Relaxed structures: C2/m Pt3Si(10-1) on Fm-3m Mg2Si(110)

2 cells of Pt3Si(10-1) on 3 of Mg2Si(110), with [010] along [1-1-2]; the film is strained by −1.3% and −2.5% in the plane and +2.0% along its normal. The learned potential PET-MAD placed the film on the substrate, for up to three pairs of terminations. DFT then relaxed up to 6 Å on each side of the interface, with the rest of the substrate held and the rest of the film rigid, and the same atoms of each slab alone.

The interface (60 Mg, 60 Pt and 50 Si atoms), relaxed in r2SCAN+rVV10:
170
Lattice="4.4702 6.3218 0 -8.9404 6.3218 0 0 0 48" pbc="T T F"
Si -2.237 3.16 6.793
Si 2.233 3.16 6.793
Si -2.237 9.482 6.793
Mg -0.001 1.705 6.908
Mg -4.471 4.61 6.913
Mg -0.001 4.61 6.913
Mg -4.471 8.026 6.908
Mg -0.001 8.026 6.908
Mg -4.471 10.932 6.913
Si 0.001 0.001 9.01
Mg -2.234 1.607 9.031
Mg -2.233 4.716 9.032
Mg 2.237 4.716 9.032
Si -4.469 6.322 9.01
Si 0.001 6.322 9.01
Mg -6.704 7.928 9.031
Mg -2.234 7.928 9.031
Mg -2.234 11.038 9.032
Mg 0 1.58 11.284
Si -2.235 3.161 11.284
Si 2.235 3.161 11.284
Mg -4.47 4.741 11.284
Mg 0 4.741 11.284
Mg -4.47 7.902 11.284
Mg 0 7.902 11.284
Si -2.235 9.483 11.284
Mg -4.47 11.063 11.284
Si 0 0 13.519
Mg -2.235 1.58 13.519
Mg -6.705 4.741 13.519
Mg -2.235 4.741 13.519
Mg 2.235 4.741 13.519
Si -4.47 6.322 13.519
Si 0 6.322 13.519
Mg -6.705 7.902 13.519
Mg -2.235 7.902 13.519
Mg 0 1.58 15.754
Si -2.235 3.161 15.754
Si 2.235 3.161 15.754
Mg -4.47 4.741 15.754
Mg 0 4.741 15.754
Mg -4.47 7.902 15.754
Mg 0 7.902 15.754
Si -2.235 9.483 15.754
Mg -4.47 11.063 15.754
Si 0 0 17.989
Mg -2.235 1.58 17.989
Mg -6.705 4.741 17.989
Mg -2.235 4.741 17.989
Mg 2.235 4.741 17.989
Si -4.47 6.322 17.989
Si 0 6.322 17.989
Mg -6.705 7.902 17.989
Mg -2.235 7.902 17.989
Mg 0 1.58 20.224
Si -2.235 3.161 20.224
Si 2.235 3.161 20.224
Mg -4.47 4.741 20.224
Mg 0 4.741 20.224
Mg -4.47 7.902 20.224
Mg 0 7.902 20.224
Si -2.235 9.483 20.224
Mg -4.47 11.063 20.224
Si -8.934 6.324 22.349
Mg -6.631 4.731 22.422
Mg 2.158 4.79 22.405
Mg -6.637 7.89 22.414
Mg 2.159 7.917 22.432
Mg -2.213 4.755 22.489
Si -4.462 6.317 22.529
Si -0.014 6.338 22.537
Mg -2.24 7.883 22.511
Mg 0.013 1.756 24.338
Mg -4.455 10.855 24.31
Si 2.212 3.207 24.554
Si -2.226 3.213 24.684
Si -2.217 9.375 24.72
Mg -4.537 4.708 24.765
Mg 0.113 7.905 24.872
Mg 0.072 4.734 24.95
Mg -4.644 7.912 24.956
Si -8.736 6.287 26.143
Mg 2.795 4.489 26.93
Mg -2.254 4.723 26.915
Mg -2.225 7.768 26.916
Mg -1.77 1.791 27.059
Si -4.68 6.17 27.185
Si 0.453 6.379 27.236
Mg -7.441 8.35 27.152
Mg -2.758 10.615 27.156
Pt -4.837 8.4 27.705
Pt 0.102 4.205 28.045
Si -0.037 8.972 28.142
Si -4.426 12.546 28.398
Pt -5.181 4.766 29.008
Pt -3.065 6.343 29.016
Pt 2.134 5.966 29.149
Pt -2.613 3.639 29.262
Pt -2.368 8.964 29.33
Pt -0.555 1.855 29.448
Pt -0.441 6.941 29.403
Pt -4.765 10.451 29.393
Pt -6.784 7.045 29.461
Pt 1.677 3.32 30.227
Si -4.541 8.024 30.357
Si -2.64 11.146 30.407
Si 1.635 7.893 30.473
Si -0.314 4.608 30.587
Pt -0.245 9.363 31.252
Pt -4.518 12.496 31.288
Pt -4.556 5.937 31.574
Pt -2.298 4.333 31.967
Pt 1.865 5.401 31.985
Pt -2.711 8.376 32.03
Pt -0.228 2.52 32.087
Pt -0.627 6.55 32.098
Pt -5.036 9.797 32.059
Pt -6.702 7.545 32.152
Pt -2.483 11.066 32.72
Pt 1.754 7.98 32.806
Si 1.798 3.295 33.193
Si -2.768 6.288 33.199
Si -0.154 9.32 33.574
Si -4.549 12.434 33.595
Pt -0.131 4.558 33.948
Pt -4.601 7.719 33.948
Pt -0.563 1.874 34.755
Pt -2.62 3.706 34.754
Pt -5.034 5.035 34.755
Pt 2.282 5.85 34.753
Pt -7.09 6.867 34.754
Pt -0.133 7.177 34.758
Pt -2.188 9.011 34.753
Pt -4.603 10.338 34.758
Pt 1.846 3.165 35.564
Pt -2.624 6.326 35.564
Si 1.852 7.901 35.959
Si -2.618 11.062 35.959
Si -0.117 4.559 36.285
Si -4.587 7.72 36.285
Pt -0.079 9.269 36.744
Pt -4.549 12.43 36.744
Pt -0.146 2.438 37.441
Pt 1.869 5.288 37.441
Pt -4.616 5.599 37.441
Pt -2.602 8.449 37.441
Pt -2.174 4.281 37.501
Pt -0.545 6.586 37.506
Pt -6.644 7.442 37.501
Pt -5.015 9.747 37.506
Pt 1.873 7.891 38.295
Pt -2.597 11.052 38.295
Si 1.806 3.194 38.626
Si -2.664 6.354 38.626
Si -0.059 9.253 39.118
Si -4.529 12.414 39.118
Pt -0.059 4.515 39.406
Pt -4.529 7.676 39.406
Pt -0.459 1.846 40.221
Pt -4.929 5.007 40.221
Pt 2.321 5.78 40.221
Pt -2.149 8.941 40.221
Pt -2.542 3.657 40.265
Pt -7.012 6.818 40.265
Pt -0.08 7.141 40.272
Pt -4.55 10.302 40.272
Pt 1.95 3.091 40.832
Pt -2.52 6.252 40.832
Si 1.903 7.87 41.246
Si -2.568 11.031 41.246

The strained slab of C2/m Pt3Si(10-1) alone (60 Pt and 20 Si atoms), relaxed in r2SCAN+rVV10:
80
Lattice="4.4702 6.3218 0 -8.9404 6.3218 0 0 0 26.88" pbc="T T F"
Si 4.24 6.214 6.953
Si -0.231 9.375 6.953
Pt -0.237 4.638 7.393
Pt -4.707 7.799 7.394
Pt -2.71 3.784 7.909
Pt -7.18 6.945 7.909
Pt -0.256 7.254 7.91
Pt -4.726 10.415 7.91
Pt -0.656 1.978 7.977
Pt -5.127 5.139 7.977
Pt 2.131 5.92 7.977
Pt -2.339 9.081 7.977
Pt 1.742 3.239 8.742
Pt -2.728 6.4 8.742
Si 1.721 7.995 9.084
Si -2.749 11.156 9.085
Si -0.106 4.546 9.616
Si -4.576 7.707 9.616
Pt 4.286 6.182 9.907
Pt -0.184 9.343 9.907
Pt -0.172 2.449 10.741
Pt -2.229 4.314 10.672
Pt 1.85 5.306 10.742
Pt -4.642 5.61 10.741
Pt -0.595 6.624 10.674
Pt -6.699 7.475 10.672
Pt -2.62 8.467 10.742
Pt -5.065 9.785 10.674
Pt 1.785 7.95 11.461
Pt -2.686 11.111 11.461
Si 1.827 3.179 11.909
Si -2.643 6.34 11.909
Si 4.342 6.145 12.251
Si -0.128 9.306 12.251
Pt -0.137 4.566 12.633
Pt -4.607 7.727 12.633
Pt -0.57 1.882 13.441
Pt -2.626 3.714 13.44
Pt -5.04 5.043 13.441
Pt 2.275 5.857 13.438
Pt -7.097 6.875 13.44
Pt -0.14 7.185 13.443
Pt -2.195 9.018 13.438
Pt -4.61 10.346 13.443
Pt 1.84 3.173 14.25
Pt -2.631 6.334 14.25
Si 1.846 7.909 14.645
Si -2.624 11.069 14.645
Si -0.124 4.566 14.971
Si -4.594 7.727 14.971
Pt -0.085 9.277 15.43
Pt -4.555 12.438 15.43
Pt -0.152 2.446 16.127
Pt 1.862 5.296 16.127
Pt -4.622 5.607 16.127
Pt -2.608 8.457 16.127
Pt -2.18 4.289 16.187
Pt -0.551 6.594 16.192
Pt -6.65 7.45 16.187
Pt -5.022 9.755 16.192
Pt 1.866 7.899 16.981
Pt -2.604 11.06 16.981
Si 1.8 3.201 17.311
Si -2.671 6.362 17.311
Si -0.065 9.261 17.804
Si -4.535 12.422 17.804
Pt -0.065 4.523 18.092
Pt -4.535 7.684 18.092
Pt -0.466 1.854 18.907
Pt -4.936 5.014 18.907
Pt 2.315 5.787 18.907
Pt -2.155 8.948 18.907
Pt -2.549 3.665 18.951
Pt -7.019 6.825 18.951
Pt -0.086 7.149 18.957
Pt -4.556 10.31 18.957
Pt 1.943 3.098 19.518
Pt -2.527 6.259 19.518
Si 1.896 7.878 19.932
Si -2.574 11.039 19.932
